Relaxed structures from a DFT study of a Mo vacancy near the interface of h-BN on monolayer MoS2

They can include metastable forms and reference structures, such as a clean host or a free molecule. Learned potentials proposed many of the starting structures, and made any amorphous part.

A periodic cell (B126Mo25N126S52, charge -4), relaxed in r2SCAN+rVV10:
329
Lattice="11.4384 0 0 0 19.8119 0 0 0 16.3476" pbc="T T T"
S 11.194 9.293 1.35
S 2.468 0.185 1.522
S 10.822 0.933 1.521
S 7.734 1.718 1.523
S 4.662 2.503 1.529
S 1.591 3.207 1.528
S 9.943 3.954 1.523
S 6.877 4.791 1.534
S 3.782 5.579 1.534
S 0.719 6.196 1.543
S 9.138 7.038 1.546
S 6.044 7.867 1.533
S 5.308 10.936 1.471
S 10.392 12.487 1.539
S 7.348 13.239 1.517
S 4.242 13.915 1.527
S 1.168 14.662 1.523
S 9.514 15.498 1.52
S 6.423 16.235 1.518
S 3.356 16.959 1.526
S 0.277 17.721 1.524
S 8.613 18.505 1.52
S 5.536 19.262 1.524
S 2.878 8.679 1.627
S 8.322 10.167 1.554
S 2.031 11.527 1.629
Mo 9.056 0.451 3.08
Mo 5.977 1.222 3.08
Mo 2.908 1.949 3.08
Mo 11.263 2.692 3.08
Mo 8.18 3.481 3.08
Mo 5.104 4.288 3.08
Mo 2.036 4.98 3.08
Mo 10.433 5.708 3.08
Mo 7.354 6.569 3.08
Mo 4.27 7.34 3.079
Mo 9.623 8.835 3.08
Mo 1.144 9.711 3.079
Mo 6.549 9.659 3.079
Mo 3.658 10.457 3.079
Mo 8.688 12.005 3.079
Mo 5.629 12.696 3.079
Mo 2.479 13.413 3.079
Mo 10.837 14.233 3.079
Mo 7.759 15.002 3.079
Mo 4.682 15.701 3.079
Mo 1.599 16.447 3.08
Mo 9.94 17.256 3.08
Mo 6.857 18.002 3.08
Mo 3.786 18.736 3.08
Mo 0.711 19.489 3.08
S 2.878 8.679 4.532
S 2.031 11.527 4.529
S 2.468 0.185 4.638
S 10.822 0.933 4.638
S 7.734 1.718 4.637
S 4.662 2.503 4.631
S 1.591 3.206 4.632
S 9.943 3.954 4.637
S 6.877 4.791 4.625
S 3.782 5.58 4.625
S 0.719 6.196 4.617
S 9.138 7.038 4.614
S 6.044 7.867 4.627
S 8.322 10.167 4.605
S 10.391 12.487 4.62
S 7.348 13.239 4.642
S 4.242 13.914 4.631
S 1.168 14.662 4.636
S 9.514 15.498 4.639
S 6.423 16.235 4.641
S 3.356 16.959 4.634
S 0.277 17.721 4.635
S 8.613 18.505 4.64
S 5.536 19.262 4.636
S 5.308 10.936 4.688
S 11.194 9.293 4.809
B 4.679 0.239 7.949
B 11.215 1.183 7.95
N 1.139 1.654 7.948
B 1.411 3.072 7.934
N 0.322 4.013 7.946
B 0.594 5.431 7.933
B 2.229 7.316 7.944
B 3.862 9.202 7.944
B 1.412 9.674 7.943
B 7.95 10.617 7.949
B 5.497 11.088 7.934
B 3.045 11.56 7.949
N 6.859 11.561 7.945
B 7.133 12.975 7.941
B 5.495 17.691 7.949
N 6.858 18.164 7.939
B 7.131 19.58 7.939
N 8.492 0.239 7.955
B 2.228 0.71 7.955
N 6.041 0.712 7.957
N 3.59 1.183 7.96
B 8.764 1.656 7.965
B 6.314 2.128 7.987
N 10.126 2.127 7.964
B 3.863 2.6 7.97
N 7.676 2.599 8.008
N 5.225 3.07 8.018
N 2.774 3.542 7.966
B 10.399 3.544 7.96
B 7.948 4.016 8.027
B 5.497 4.487 8.037
N 9.309 4.486 8.014
B 3.046 4.959 7.974
N 4.408 5.428 8.034
N 1.958 5.9 7.959
B 9.582 5.903 8
B 7.131 6.373 8.049
N 10.942 6.373 7.973
B 4.68 6.844 8.009
N 8.491 6.844 8.04
N 6.041 7.315 8.045
N 3.591 7.786 7.972
B 11.216 7.788 7.955
N 1.14 8.258 7.951
B 8.765 8.259 7.996
B 6.314 8.73 7.987
N 10.125 8.73 7.989
N 7.675 9.202 7.989
N 5.225 9.673 7.963
N 2.774 10.146 7.951
B 10.4 10.146 7.96
N 0.324 10.618 7.975
N 9.311 11.089 7.967
B 0.595 12.032 7.988
N 4.407 12.033 7.953
N 1.957 12.505 7.999
B 9.585 12.504 7.969
N 10.946 12.976 8.028
B 4.679 13.447 7.961
N 8.494 13.448 7.977
B 2.228 13.918 8.024
N 6.041 13.92 7.958
N 3.59 14.392 8.018
B 11.217 14.388 8.043
B 8.767 14.86 7.983
B 6.314 15.333 7.954
N 10.128 15.333 8.041
B 3.861 15.805 8.005
N 7.676 15.805 7.968
N 5.223 16.277 7.975
N 2.772 16.749 8.041
B 10.399 16.746 8.023
B 7.948 17.219 7.954
N 9.31 17.691 7.989
B 3.044 18.163 7.993
B 0.594 18.634 8.004
N 4.406 18.636 7.964
N 1.955 19.106 7.997
B 9.582 19.106 7.965
N 10.943 19.578 7.982
N 6.859 4.957 8.072
N 1.14 14.862 8.076
B 1.411 16.275 8.055
N 0.322 17.22 8.055
N 4.68 0.24 11.254
B 8.493 0.24 11.254
N 2.229 0.712 11.254
B 6.042 0.712 11.254
B 3.591 1.184 11.254
N 11.217 1.183 11.254
B 1.14 1.655 11.254
N 8.765 1.654 11.254
N 6.314 2.126 11.254
B 10.127 2.127 11.254
N 3.863 2.598 11.254
B 7.676 2.599 11.254
N 1.412 3.07 11.254
B 5.225 3.071 11.254
B 2.773 3.542 11.254
N 10.399 3.541 11.254
B 0.323 4.014 11.254
N 7.948 4.013 11.254
N 5.497 4.485 11.254
B 9.31 4.486 11.254
N 3.046 4.956 11.254
B 6.859 4.957 11.254
N 0.595 5.428 11.254
B 4.407 5.429 11.254
B 1.956 5.9 11.253
N 9.582 5.9 11.254
N 7.131 6.372 11.253
B 10.944 6.372 11.254
N 4.679 6.843 11.253
B 8.493 6.844 11.253
N 2.229 7.315 11.253
B 6.041 7.315 11.253
B 3.59 7.787 11.253
N 11.216 7.787 11.253
B 1.139 8.258 11.253
N 8.765 8.259 11.253
N 6.314 8.73 11.253
B 10.127 8.73 11.253
N 3.863 9.202 11.253
B 7.676 9.202 11.253
N 1.412 9.673 11.253
B 5.224 9.673 11.253
B 2.773 10.145 11.253
N 10.399 10.145 11.253
B 0.322 10.617 11.253
N 7.948 10.617 11.253
N 5.497 11.089 11.253
B 9.31 11.088 11.253
N 3.046 11.56 11.253
B 6.859 11.56 11.253
N 0.595 12.032 11.253
B 4.407 12.031 11.253
B 1.956 12.503 11.253
N 9.582 12.504 11.253
N 7.131 12.975 11.253
B 10.944 12.975 11.253
N 4.68 13.447 11.253
B 8.493 13.446 11.253
N 2.229 13.919 11.254
B 6.042 13.918 11.253
B 3.59 14.39 11.254
N 11.216 14.391 11.253
B 1.139 14.862 11.254
N 8.765 14.862 11.254
N 6.314 15.334 11.254
B 10.127 15.333 11.254
N 3.863 15.806 11.254
B 7.676 15.805 11.254
N 1.412 16.278 11.254
B 5.225 16.277 11.254
B 2.774 16.749 11.254
N 10.399 16.75 11.254
B 0.323 17.221 11.254
N 7.948 17.221 11.254
N 5.497 17.693 11.254
B 9.31 17.692 11.254
N 3.046 18.165 11.254
B 6.859 18.164 11.254
N 0.595 18.637 11.254
B 4.408 18.636 11.254
B 1.957 19.108 11.254
N 9.582 19.108 11.254
N 7.131 19.58 11.254
B 10.944 19.58 11.254
N 6.858 4.957 14.435
N 1.139 14.862 14.431
N 3.59 1.183 14.547
B 8.764 1.656 14.542
B 6.314 2.128 14.52
N 10.126 2.127 14.543
B 3.863 2.6 14.538
N 7.675 2.599 14.499
N 5.225 3.07 14.489
N 2.774 3.541 14.541
B 10.398 3.544 14.547
B 7.948 4.016 14.48
B 5.497 4.487 14.47
N 9.309 4.486 14.493
B 3.046 4.959 14.533
N 4.408 5.428 14.473
N 1.957 5.899 14.547
B 9.582 5.903 14.507
B 7.13 6.373 14.458
N 10.942 6.372 14.534
B 4.68 6.844 14.497
N 8.491 6.844 14.467
N 6.041 7.315 14.462
N 3.591 7.785 14.534
B 8.765 8.259 14.511
B 6.313 8.73 14.52
N 10.125 8.73 14.517
N 7.675 9.202 14.518
N 5.224 9.673 14.543
B 10.4 10.146 14.546
N 0.323 10.618 14.531
N 9.311 11.089 14.54
B 0.595 12.032 14.519
N 1.957 12.505 14.507
B 9.585 12.504 14.538
N 10.946 12.976 14.478
B 4.679 13.447 14.546
N 8.494 13.448 14.53
B 2.228 13.918 14.482
N 6.041 13.919 14.549
N 3.59 14.392 14.489
B 11.217 14.388 14.464
B 8.767 14.86 14.524
N 10.127 15.333 14.466
B 3.861 15.804 14.502
N 7.676 15.805 14.54
B 1.411 16.275 14.452
N 5.223 16.277 14.532
N 2.772 16.749 14.466
B 10.399 16.746 14.484
N 0.321 17.22 14.452
N 9.31 17.691 14.519
B 3.044 18.162 14.514
B 0.593 18.633 14.504
N 4.405 18.636 14.543
N 1.955 19.106 14.511
B 9.582 19.106 14.542
N 10.943 19.578 14.525
B 4.679 0.239 14.558
N 8.492 0.239 14.552
B 2.227 0.71 14.553
N 6.041 0.712 14.551
B 11.215 1.182 14.558
N 1.138 1.654 14.559
B 1.411 3.071 14.573
N 0.321 4.013 14.562
B 0.594 5.431 14.575
B 2.229 7.316 14.562
B 11.215 7.788 14.551
N 1.139 8.258 14.556
B 3.862 9.202 14.562
B 1.412 9.674 14.563
N 2.774 10.146 14.556
B 7.95 10.617 14.557
B 5.497 11.088 14.573
B 3.045 11.56 14.557
N 6.859 11.561 14.561
N 4.407 12.033 14.554
B 7.133 12.975 14.565
B 6.313 15.333 14.553
B 7.948 17.219 14.553
B 5.495 17.691 14.559
N 6.858 18.164 14.568
B 7.13 19.58 14.568

A periodic cell (B126Mo25N126S52, charge -3, net moment 1 μB), relaxed in r2SCAN+rVV10:
329
Lattice="11.4384 0 0 0 19.8119 0 0 0 16.3476" pbc="T T T"
S 9.749 0.666 1.519
S 6.668 1.457 1.525
S 3.6 2.252 1.53
S 0.518 2.926 1.524
S 8.87 3.693 1.524
S 5.819 4.543 1.532
S 11.078 5.907 1.528
S 5.016 7.589 1.526
S 1.944 8.347 1.544
S 10.188 9.151 1.542
S 7.134 9.908 1.518
S 4.078 10.644 1.528
S 0.978 11.362 1.527
S 9.326 12.173 1.526
S 6.248 12.928 1.516
S 3.162 13.663 1.524
S 0.084 14.417 1.525
S 8.434 15.194 1.519
S 5.348 15.951 1.523
S 2.272 16.699 1.523
S 10.633 17.453 1.524
S 7.547 18.224 1.523
S 4.466 18.996 1.525
S 1.395 19.732 1.523
S 2.701 5.33 1.553
S 8.116 6.833 1.552
Mo 7.989 0.178 3.08
Mo 4.908 0.96 3.08
Mo 1.844 1.685 3.08
Mo 10.191 2.422 3.08
Mo 7.109 3.224 3.08
Mo 4.047 4.037 3.08
Mo 0.928 4.702 3.08
Mo 9.38 5.445 3.08
Mo 6.322 6.317 3.08
Mo 3.236 7.146 3.08
Mo 8.492 8.693 3.079
Mo 5.407 9.38 3.079
Mo 2.324 10.12 3.08
Mo 10.649 10.899 3.079
Mo 7.562 11.675 3.079
Mo 4.507 12.421 3.08
Mo 1.408 13.15 3.08
Mo 9.753 13.942 3.08
Mo 6.678 14.695 3.08
Mo 3.594 15.439 3.08
Mo 0.518 16.192 3.08
Mo 8.87 16.961 3.08
Mo 5.787 17.725 3.08
Mo 2.712 18.471 3.08
Mo 11.072 19.222 3.08
S 9.749 0.666 4.641
S 6.668 1.457 4.635
S 3.6 2.253 4.629
S 0.518 2.926 4.636
S 8.87 3.694 4.635
S 5.819 4.543 4.628
S 2.701 5.33 4.607
S 11.078 5.908 4.632
S 8.116 6.833 4.607
S 5.016 7.589 4.633
S 1.944 8.347 4.616
S 10.188 9.151 4.617
S 7.134 9.908 4.641
S 4.078 10.644 4.631
S 0.977 11.362 4.633
S 9.326 12.173 4.633
S 6.248 12.928 4.644
S 3.162 13.662 4.636
S 0.084 14.417 4.634
S 8.434 15.194 4.64
S 5.348 15.951 4.636
S 2.272 16.699 4.637
S 10.633 17.452 4.636
S 7.547 18.224 4.637
S 4.466 18.996 4.635
S 1.394 19.732 4.637
B 0.1 1.268 7.933
N 1.463 1.738 7.942
N 10.449 2.211 7.939
B 1.734 3.156 7.945
B 5.82 4.571 7.937
N 4.73 5.513 7.947
B 5.003 6.93 7.947
B 6.639 8.814 7.948
N 5.548 9.758 7.939
B 5.82 11.172 7.929
B 3.368 11.642 7.949
N 7.183 11.645 7.941
N 4.731 12.117 7.941
B 0.1 14.473 7.944
N 11.266 19.663 7.947
B 5.002 0.323 8.028
N 8.814 0.323 7.994
B 2.552 0.795 7.968
N 6.363 0.794 8.031
N 3.913 1.266 7.994
B 9.087 1.74 7.959
B 6.636 2.211 7.977
B 4.185 2.683 7.958
N 7.998 2.682 7.967
N 5.547 3.153 7.96
N 3.096 3.626 7.953
B 10.723 3.629 7.952
N 0.646 4.098 7.971
B 8.272 4.099 7.955
N 9.633 4.57 7.981
B 3.367 5.044 7.954
N 7.183 5.041 7.952
B 0.917 5.516 7.998
N 2.279 5.986 8.002
B 9.908 5.986 8.004
B 7.457 6.457 7.961
N 8.818 6.928 8.013
B 2.55 7.402 8.001
N 6.366 7.399 7.957
N 3.913 7.872 7.98
B 9.091 8.342 8.01
B 4.185 9.285 7.955
N 8 9.285 7.982
B 1.734 9.755 8.008
N 3.095 10.229 7.98
B 10.722 10.226 8.012
N 0.645 10.7 8.015
B 8.273 10.699 7.96
N 9.633 11.172 7.99
B 0.917 12.113 7.966
N 2.279 12.588 7.959
B 9.905 12.585 7.958
B 7.454 13.059 7.954
N 11.266 13.059 7.958
B 5.003 13.531 7.962
N 8.815 13.532 7.964
B 2.552 14.001 7.957
N 6.365 14.005 7.984
N 3.914 14.476 7.987
N 1.463 14.947 7.958
B 9.087 14.946 7.973
B 6.637 15.418 8.02
N 10.449 15.419 7.961
B 4.187 15.889 8.019
N 7.998 15.891 8.023
B 1.735 16.361 7.971
N 3.097 16.833 8.019
B 10.721 16.833 7.963
N 0.645 17.305 7.964
B 8.269 17.305 8.025
N 9.631 17.777 7.995
B 3.369 18.248 8.022
B 0.918 18.72 7.958
N 2.28 19.191 7.989
B 9.903 19.192 7.972
B 7.452 19.664 8.029
N 11.268 6.457 8.05
B 0.101 7.871 8.051
N 1.462 8.343 8.056
N 10.45 8.814 8.061
N 5.548 16.362 8.06
B 5.819 17.777 8.066
N 7.181 18.249 8.067
N 4.73 18.72 8.065
N 5.003 0.324 11.254
B 8.816 0.324 11.254
N 2.552 0.795 11.254
B 6.365 0.796 11.254
N 0.101 1.267 11.254
B 3.914 1.268 11.254
B 1.462 1.74 11.254
N 9.088 1.739 11.254
N 6.637 2.211 11.254
B 10.45 2.212 11.254
N 4.186 2.682 11.254
B 7.999 2.683 11.254
N 1.735 3.154 11.254
B 5.548 3.155 11.254
B 3.096 3.626 11.254
N 10.722 3.625 11.254
B 0.645 4.098 11.254
N 8.271 4.097 11.254
N 5.82 4.569 11.254
B 9.633 4.57 11.254
N 3.369 5.04 11.254
B 7.181 5.041 11.254
N 0.918 5.512 11.254
B 4.73 5.513 11.254
B 2.279 5.984 11.254
N 9.905 5.984 11.254
N 7.453 6.456 11.253
B 11.266 6.456 11.254
N 5.002 6.927 11.253
B 8.815 6.928 11.253
N 2.552 7.399 11.253
B 6.364 7.399 11.253
N 0.1 7.871 11.253
B 3.913 7.87 11.253
B 1.462 8.342 11.253
N 9.087 8.342 11.253
N 6.636 8.814 11.253
B 10.449 8.814 11.253
N 4.186 9.286 11.253
B 7.998 9.285 11.253
N 1.735 9.758 11.253
B 5.547 9.757 11.253
B 3.096 10.229 11.253
N 10.722 10.23 11.253
B 0.645 10.7 11.253
N 8.271 10.701 11.253
N 5.82 11.173 11.253
B 9.633 11.172 11.253
N 3.369 11.645 11.253
B 7.182 11.643 11.253
N 0.918 12.117 11.253
B 4.73 12.115 11.253
B 2.279 12.587 11.253
N 9.905 12.588 11.253
N 7.454 13.06 11.253
B 11.267 13.059 11.253
N 5.003 13.531 11.253
B 8.816 13.53 11.253
N 2.552 14.003 11.253
B 6.365 14.002 11.253
N 0.101 14.475 11.254
B 3.913 14.474 11.254
B 1.462 14.946 11.254
N 9.088 14.946 11.254
N 6.637 15.418 11.254
B 10.45 15.418 11.254
N 4.186 15.89 11.254
B 7.999 15.89 11.254
N 1.735 16.362 11.254
B 5.548 16.361 11.254
B 3.097 16.833 11.254
N 10.722 16.833 11.254
B 0.645 17.305 11.254
N 8.271 17.305 11.254
N 5.82 17.777 11.254
B 9.633 17.777 11.254
N 3.369 18.249 11.254
B 7.182 18.249 11.254
N 0.918 18.72 11.254
B 4.731 18.721 11.254
B 2.28 19.192 11.254
N 9.905 19.192 11.254
N 7.454 19.664 11.254
B 11.267 19.664 11.254
N 10.45 8.813 14.446
N 5.547 16.362 14.447
B 5.819 17.776 14.442
N 7.18 18.248 14.441
N 4.73 18.719 14.443
B 5.002 0.323 14.48
N 8.813 0.323 14.514
B 2.551 0.795 14.54
N 6.363 0.794 14.477
N 3.913 1.265 14.514
B 9.087 1.739 14.549
B 6.636 2.21 14.53
B 4.185 2.683 14.55
N 7.997 2.681 14.54
N 5.547 3.153 14.548
N 0.645 4.098 14.537
N 9.633 4.569 14.526
B 0.917 5.516 14.509
N 2.279 5.986 14.505
B 9.907 5.986 14.503
B 7.457 6.457 14.546
N 11.267 6.456 14.457
N 8.817 6.927 14.494
B 2.55 7.401 14.506
N 6.366 7.399 14.55
B 0.101 7.871 14.456
N 3.913 7.871 14.527
N 1.462 8.343 14.451
B 9.091 8.342 14.497
N 8 9.285 14.524
B 1.733 9.755 14.498
N 3.095 10.229 14.526
B 10.722 10.226 14.495
N 0.644 10.7 14.491
B 8.272 10.699 14.546
N 9.633 11.172 14.516
B 0.917 12.112 14.541
N 2.279 12.587 14.548
B 9.904 12.585 14.548
N 11.266 13.059 14.549
B 5.003 13.53 14.544
N 8.815 13.532 14.543
N 6.364 14.004 14.523
N 3.914 14.475 14.52
N 1.462 14.946 14.549
B 9.086 14.946 14.534
B 6.636 15.418 14.487
N 10.448 15.419 14.546
B 4.186 15.889 14.489
N 7.998 15.891 14.485
B 1.735 16.36 14.536
N 3.097 16.833 14.488
B 10.721 16.833 14.545
N 0.645 17.305 14.543
B 8.269 17.305 14.482
N 9.631 17.777 14.513
B 3.369 18.248 14.486
B 0.917 18.72 14.55
N 2.28 19.191 14.519
B 9.903 19.192 14.536
B 7.452 19.664 14.479
B 0.1 1.268 14.575
N 1.462 1.738 14.566
N 10.449 2.21 14.568
B 1.734 3.156 14.563
N 3.096 3.626 14.555
B 10.722 3.629 14.555
B 8.272 4.099 14.553
B 5.82 4.571 14.57
B 3.367 5.044 14.553
N 7.182 5.041 14.555
N 4.73 5.513 14.56
B 5.002 6.929 14.56
B 6.639 8.814 14.558
B 4.184 9.285 14.552
N 5.547 9.757 14.568
B 5.82 11.171 14.578
B 3.368 11.642 14.557
N 7.182 11.644 14.566
N 4.73 12.117 14.566
B 7.454 13.059 14.553
B 2.552 14.001 14.55
B 0.1 14.473 14.563
N 11.265 19.663 14.561

A periodic cell (B126Mo25N126S52, charge -3, net moment 1 μB), relaxed in r2SCAN+rVV10:
329
Lattice="11.4384 0 0 0 19.8119 0 0 0 16.3476" pbc="T T T"
S 11.186 9.314 1.346
S 2.454 0.22 1.521
S 10.807 0.972 1.521
S 7.72 1.759 1.522
S 4.648 2.541 1.527
S 1.574 3.234 1.524
S 9.928 3.996 1.522
S 6.858 4.828 1.533
S 3.759 5.62 1.541
S 0.712 6.231 1.54
S 9.118 7.069 1.538
S 6.038 7.909 1.527
S 5.289 10.971 1.469
S 10.38 12.524 1.546
S 7.33 13.275 1.518
S 4.221 13.946 1.532
S 1.151 14.697 1.524
S 9.494 15.541 1.518
S 6.406 16.271 1.519
S 3.34 16.996 1.525
S 0.261 17.76 1.524
S 8.598 18.544 1.52
S 5.522 19.3 1.523
S 2.873 8.709 1.623
S 8.313 10.196 1.557
S 2.01 11.55 1.628
Mo 9.04 0.491 3.079
Mo 5.963 1.262 3.079
Mo 2.897 1.985 3.079
Mo 11.249 2.731 3.079
Mo 8.164 3.522 3.08
Mo 5.087 4.324 3.08
Mo 1.992 5.011 3.08
Mo 10.409 5.757 3.08
Mo 7.339 6.605 3.08
Mo 4.277 7.39 3.08
Mo 9.607 8.851 3.08
Mo 1.133 9.72 3.079
Mo 6.534 9.699 3.08
Mo 3.641 10.49 3.08
Mo 8.682 12.046 3.08
Mo 5.611 12.726 3.08
Mo 2.456 13.44 3.08
Mo 10.81 14.268 3.08
Mo 7.743 15.038 3.08
Mo 4.663 15.737 3.079
Mo 1.582 16.485 3.08
Mo 9.926 17.296 3.08
Mo 6.842 18.039 3.079
Mo 3.772 18.773 3.079
Mo 0.696 19.527 3.079
S 2.873 8.708 4.537
S 2.009 11.55 4.531
S 2.455 0.221 4.638
S 10.807 0.972 4.638
S 7.72 1.758 4.637
S 4.647 2.541 4.632
S 1.574 3.233 4.635
S 9.928 3.996 4.637
S 6.858 4.828 4.627
S 3.759 5.62 4.618
S 0.712 6.23 4.62
S 9.118 7.069 4.622
S 6.038 7.909 4.633
S 8.312 10.196 4.603
S 10.379 12.525 4.616
S 7.33 13.275 4.642
S 4.221 13.946 4.628
S 1.151 14.697 4.636
S 9.494 15.542 4.641
S 6.405 16.271 4.64
S 3.34 16.996 4.634
S 0.261 17.76 4.636
S 8.597 18.544 4.639
S 5.522 19.3 4.636
S 5.288 10.971 4.691
S 11.187 9.314 4.814
N 1.143 1.642 7.949
B 1.415 3.06 7.94
B 0.598 5.419 7.942
B 2.233 7.304 7.948
B 3.866 9.19 7.948
B 5.501 11.077 7.942
B 7.136 12.964 7.948
B 5.5 17.68 7.949
N 6.862 18.152 7.936
B 7.135 19.568 7.94
B 4.683 0.228 7.951
N 8.497 0.228 7.954
B 2.232 0.699 7.955
N 6.046 0.701 7.958
N 3.594 1.171 7.96
B 11.219 1.171 7.952
B 8.769 1.645 7.97
B 6.318 2.117 7.992
N 10.13 2.115 7.967
B 3.867 2.588 7.973
N 7.68 2.588 8.012
N 5.229 3.059 8.019
N 2.778 3.53 7.967
B 10.403 3.532 7.969
N 0.326 4.002 7.951
B 7.952 4.004 8.033
B 5.501 4.475 8.038
N 9.313 4.474 8.021
B 3.05 4.947 7.975
N 4.412 5.416 8.028
N 1.961 5.888 7.96
B 9.586 5.891 8.008
B 7.134 6.361 8.049
N 10.946 6.361 7.979
B 4.684 6.832 8.007
N 8.495 6.832 8.039
N 6.045 7.303 8.038
N 3.595 7.774 7.969
B 11.22 7.776 7.963
N 1.143 8.247 7.953
B 8.769 8.248 8
B 6.317 8.718 7.987
N 10.129 8.719 7.992
N 7.679 9.19 7.988
B 1.416 9.663 7.951
N 5.229 9.662 7.964
N 2.778 10.134 7.954
B 10.404 10.134 7.969
N 0.327 10.607 7.98
B 7.954 10.605 7.956
N 9.315 11.078 7.972
B 3.049 11.549 7.959
N 6.863 11.549 7.95
B 0.599 12.021 7.995
N 4.411 12.022 7.96
N 1.961 12.494 8.005
B 9.589 12.492 7.976
N 10.95 12.964 8.03
B 4.683 13.436 7.97
N 8.498 13.436 7.978
B 2.232 13.907 8.029
N 6.045 13.908 7.961
N 3.594 14.38 8.021
B 11.221 14.377 8.043
B 8.771 14.849 7.983
B 6.318 15.322 7.956
N 10.132 15.322 8.035
B 3.865 15.793 8.007
N 7.68 15.794 7.963
N 5.227 16.266 7.974
N 2.776 16.737 8.039
B 10.403 16.735 8.017
N 0.326 17.208 8.047
B 7.952 17.208 7.951
N 9.314 17.68 7.98
B 3.048 18.151 7.992
B 0.598 18.622 7.999
N 4.41 18.624 7.962
N 1.959 19.095 7.992
B 9.586 19.095 7.962
N 10.947 19.567 7.977
N 6.862 4.945 8.071
N 1.144 14.851 8.074
B 1.415 16.264 8.053
N 4.685 0.229 11.253
B 8.498 0.229 11.253
N 2.234 0.701 11.253
B 6.047 0.701 11.253
B 3.596 1.173 11.253
N 11.221 1.172 11.253
B 1.145 1.644 11.253
N 8.77 1.643 11.253
N 6.319 2.115 11.253
B 10.132 2.116 11.253
N 3.868 2.587 11.253
B 7.681 2.588 11.253
N 1.417 3.059 11.253
B 5.23 3.059 11.253
B 2.778 3.531 11.253
N 10.404 3.53 11.253
B 0.328 4.003 11.253
N 7.953 4.002 11.253
N 5.502 4.474 11.253
B 9.315 4.475 11.253
N 3.05 4.946 11.253
B 6.864 4.946 11.254
N 0.6 5.417 11.253
B 4.412 5.418 11.253
B 1.961 5.89 11.253
N 9.587 5.889 11.253
N 7.136 6.361 11.254
B 10.949 6.361 11.253
N 4.685 6.832 11.254
B 8.498 6.833 11.254
N 2.234 7.304 11.254
B 6.046 7.304 11.254
B 3.595 7.776 11.254
N 11.221 7.776 11.254
B 1.144 8.248 11.254
N 8.77 8.248 11.254
N 6.319 8.72 11.254
B 10.132 8.72 11.254
N 3.868 9.191 11.254
B 7.681 9.191 11.254
N 1.417 9.663 11.254
B 5.229 9.662 11.254
B 2.778 10.134 11.254
N 10.404 10.134 11.254
B 0.327 10.606 11.254
N 7.953 10.606 11.254
N 5.502 11.078 11.254
B 9.315 11.078 11.254
N 3.051 11.549 11.254
B 6.864 11.549 11.254
N 0.6 12.021 11.254
B 4.412 12.021 11.254
B 1.961 12.492 11.254
N 9.587 12.493 11.254
N 7.136 12.965 11.254
B 10.949 12.964 11.254
N 4.685 13.436 11.254
B 8.498 13.436 11.254
N 2.234 13.908 11.254
B 6.047 13.907 11.254
B 3.595 14.379 11.254
N 11.221 14.38 11.254
B 1.144 14.851 11.254
N 8.77 14.852 11.254
N 6.319 15.323 11.253
B 10.132 15.323 11.254
N 3.868 15.795 11.253
B 7.681 15.794 11.253
N 1.417 16.267 11.253
B 5.23 16.266 11.253
B 2.779 16.738 11.253
N 10.404 16.739 11.253
B 0.328 17.21 11.253
N 7.953 17.21 11.253
N 5.502 17.682 11.253
B 9.315 17.681 11.253
N 3.051 18.154 11.253
B 6.864 18.153 11.253
N 0.6 18.626 11.253
B 4.413 18.625 11.253
B 1.962 19.097 11.253
N 9.587 19.097 11.253
N 7.136 19.569 11.253
B 10.949 19.569 11.253
N 6.864 4.947 14.436
N 1.145 14.852 14.434
N 6.047 0.702 14.548
N 3.595 1.173 14.546
B 8.77 1.646 14.536
B 6.319 2.118 14.515
N 10.131 2.117 14.539
B 3.868 2.589 14.533
N 7.681 2.589 14.494
N 5.23 3.06 14.488
N 2.779 3.531 14.539
B 10.403 3.534 14.537
B 7.953 4.005 14.474
B 5.502 4.476 14.469
N 9.314 4.476 14.486
B 3.051 4.948 14.531
N 4.413 5.418 14.479
N 1.962 5.889 14.546
B 9.587 5.892 14.499
B 7.136 6.362 14.459
N 10.947 6.362 14.528
B 4.685 6.833 14.501
N 8.496 6.833 14.468
N 6.046 7.304 14.469
N 3.596 7.775 14.538
B 11.221 7.777 14.544
B 8.77 8.249 14.508
B 6.319 8.72 14.52
N 10.13 8.72 14.515
N 7.68 9.191 14.519
N 5.23 9.663 14.544
B 10.405 10.136 14.539
N 0.328 10.608 14.528
N 9.316 11.079 14.536
B 3.05 11.55 14.55
B 0.6 12.022 14.514
N 4.412 12.023 14.548
N 1.962 12.495 14.504
B 9.59 12.494 14.532
N 10.951 12.966 14.479
B 4.684 13.437 14.538
N 8.499 13.437 14.53
B 2.233 13.908 14.479
N 6.046 13.909 14.546
N 3.595 14.381 14.487
B 11.222 14.378 14.465
B 8.772 14.85 14.524
N 10.133 15.323 14.472
B 3.866 15.794 14.5
N 7.681 15.795 14.543
B 1.416 16.265 14.454
N 5.228 16.267 14.532
N 2.777 16.739 14.468
B 10.404 16.736 14.489
N 0.327 17.209 14.459
N 9.315 17.681 14.526
B 3.049 18.152 14.514
B 0.599 18.623 14.507
N 4.411 18.625 14.543
N 1.96 19.096 14.514
B 9.587 19.096 14.544
N 10.948 19.568 14.529
B 4.684 0.229 14.555
N 8.498 0.229 14.553
B 2.233 0.7 14.55
B 11.22 1.172 14.554
N 1.144 1.644 14.557
B 1.416 3.061 14.566
N 0.327 4.003 14.555
B 0.599 5.42 14.564
B 2.234 7.305 14.56
N 1.144 8.248 14.555
B 3.867 9.192 14.56
B 1.417 9.664 14.557
N 2.779 10.136 14.554
B 7.955 10.607 14.552
B 5.502 11.078 14.565
N 6.864 11.55 14.558
B 7.138 12.965 14.559
B 6.319 15.323 14.551
B 7.953 17.209 14.555
B 5.501 17.681 14.557
N 6.863 18.154 14.57
B 7.136 19.57 14.566
